Relaxed structures: KGaSnS4

In KGaSnS4, every Sn atom was replaced by Si or Ge. Each began in the structure of KGaSnS4, and the atoms and the lattice relaxed within its symmetry.

KGaSnS4 (I-4), relaxed in vdW-DF2 (VASP):
{"group": "I-4", "cell": {"a": 6.892, "c": 8.951}, "sites": [["Ga", "2d", 0, 0.5, 0.75], ["K", "2a", 0, 0, 0], ["S", "8g", 0.1828, 0.7624, 0.6534], ["Sn", "2b", 0, 0, 0.5]]}

KGaSnS4 (I-4), relaxed in r2SCAN+D3(BJ) (our DFT code):
{"group": "I-4", "cell": {"a": 6.726, "c": 8.52}, "sites": [["Ga", "2d", 0, 0.5, 0.75], ["K", "2a", 0, 0, 0], ["S", "8g", 0.1808, 0.7622, 0.6546], ["Sn", "2b", 0, 0, 0.5]]}

KGaSiS4 (I-4), relaxed in PBEsol (our DFT code):
{"group": "I-4", "cell": {"a": 6.49, "c": 8.139}, "sites": [["Ga", "2d", 0, 0.5, 0.75], ["K", "2a", 0, 0, 0], ["S", "8g", 0.1695, 0.7816, 0.643], ["Si", "2b", 0, 0, 0.5]]}

KGaSiS4 (I-4), relaxed in vdW-DF2 (VASP):
{"group": "I-4", "cell": {"a": 6.624, "c": 8.42}, "sites": [["Ga", "2d", 0, 0.5, 0.75], ["K", "2a", 0, 0, 0], ["S", "8g", 0.1711, 0.7856, 0.6418], ["Si", "2b", 0, 0, 0.5]]}

KGaSiS4 (I-4), relaxed in r2SCAN+D3(BJ) (our DFT code):
{"group": "I-4", "cell": {"a": 6.472, "c": 8.101}, "sites": [["Ga", "2d", 0, 0.5, 0.75], ["K", "2a", 0, 0, 0], ["S", "8g", 0.1699, 0.7824, 0.6432], ["Si", "2b", 0, 0, 0.5]]}

KGaSiS4 (I-4), relaxed in LDA (CP2K):
{"group": "I-4", "cell": {"a": 6.401, "c": 7.932}, "sites": [["Ga", "2d", 0, 0.5, 0.75], ["K", "2a", 0, 0, 0], ["S", "8g", 0.1754, 0.7849, 0.6464], ["Si", "2b", 0, 0, 0.5]]}

KGaGeS4 (I-4), relaxed in PBEsol (our DFT code):
{"group": "I-4", "cell": {"a": 6.571, "c": 8.259}, "sites": [["Ga", "2d", 0, 0.5, 0.75], ["Ge", "2b", 0, 0, 0.5], ["K", "2a", 0, 0, 0], ["S", "8g", 0.1731, 0.7758, 0.6489]]}

KGaGeS4 (I-4), relaxed in vdW-DF2 (VASP):
{"group": "I-4", "cell": {"a": 6.733, "c": 8.588}, "sites": [["Ga", "2d", 0, 0.5, 0.75], ["Ge", "2b", 0, 0, 0.5], ["K", "2a", 0, 0, 0], ["S", "8g", 0.1758, 0.7773, 0.6483]]}

KGaGeS4 (I-4), relaxed in r2SCAN+D3(BJ) (our DFT code):
{"group": "I-4", "cell": {"a": 6.554, "c": 8.206}, "sites": [["Ga", "2d", 0, 0.5, 0.75], ["Ge", "2b", 0, 0, 0.5], ["K", "2a", 0, 0, 0], ["S", "8g", 0.1737, 0.7766, 0.6487]]}

KGaGeS4 (I-4), relaxed in HSE06 (our DFT code):
{"group": "I-4", "cell": {"a": 6.601, "c": 8.466}, "sites": [["Ga", "2d", 0, 0.5, 0.75], ["Ge", "2b", 0, 0, 0.5], ["K", "2a", 0, 0, 0], ["S", "8g", 0.1676, 0.7747, 0.6454]]}

KGaGeS4 (I-4), relaxed in LDA (CP2K):
{"group": "I-4", "cell": {"a": 6.473, "c": 8.029}, "sites": [["Ga", "2d", 0, 0.5, 0.75], ["Ge", "2b", 0, 0, 0.5], ["K", "2a", 0, 0, 0], ["S", "8g", 0.1786, 0.7796, 0.6517]]}

KGaGeS4 (I-4), held on the lattice of KGaSnS4, relaxed in r2SCAN (our DFT code):
{"group": "I-4", "cell": {"a": 6.774, "c": 8.679}, "sites": [["Ga", "2d", 0, 0.5, 0.75], ["Ge", "2b", 0, 0, 0.5], ["K", "2a", 0, 0, 0], ["S", "8g", 0.1565, 0.7706, 0.6418]]}

KGaGeS4 (I-4), held on the lattice of KGaSnS4, relaxed in PBEsol (our DFT code):
{"group": "I-4", "cell": {"a": 6.735, "c": 8.596}, "sites": [["Ga", "2d", 0, 0.5, 0.75], ["Ge", "2b", 0, 0, 0.5], ["K", "2a", 0, 0, 0], ["S", "8g", 0.1602, 0.7713, 0.6437]]}

KGaGeS4 (I-4), held on the lattice of KGaSnS4, relaxed in vdW-DF2 (VASP):
{"group": "I-4", "cell": {"a": 6.892, "c": 8.951}, "sites": [["Ga", "2d", 0, 0.5, 0.75], ["Ge", "2b", 0, 0, 0.5], ["K", "2a", 0, 0, 0], ["S", "8g", 0.1646, 0.7726, 0.6433]]}

KGaGeS4 (I-4), held on the lattice of KGaSnS4, relaxed in r2SCAN+D3(BJ) (our DFT code):
{"group": "I-4", "cell": {"a": 6.726, "c": 8.519}, "sites": [["Ga", "2d", 0, 0.5, 0.75], ["Ge", "2b", 0, 0, 0.5], ["K", "2a", 0, 0, 0], ["S", "8g", 0.161, 0.772, 0.6436]]}

KGaGeS4 (I-4), held on the lattice of KGaSnS4, relaxed in HSE06 (our DFT code):
{"group": "I-4", "cell": {"a": 6.765, "c": 8.851}, "sites": [["Ga", "2d", 0, 0.5, 0.75], ["Ge", "2b", 0, 0, 0.5], ["K", "2a", 0, 0, 0], ["S", "8g", 0.1544, 0.7702, 0.6402]]}

KGaGeS4 (I-4), held on the lattice of KGaSnS4, relaxed in LDA (CP2K):
{"group": "I-4", "cell": {"a": 6.634, "c": 8.329}, "sites": [["Ga", "2d", 0, 0.5, 0.75], ["Ge", "2b", 0, 0, 0.5], ["K", "2a", 0, 0, 0], ["S", "8g", 0.1663, 0.7748, 0.6466]]}
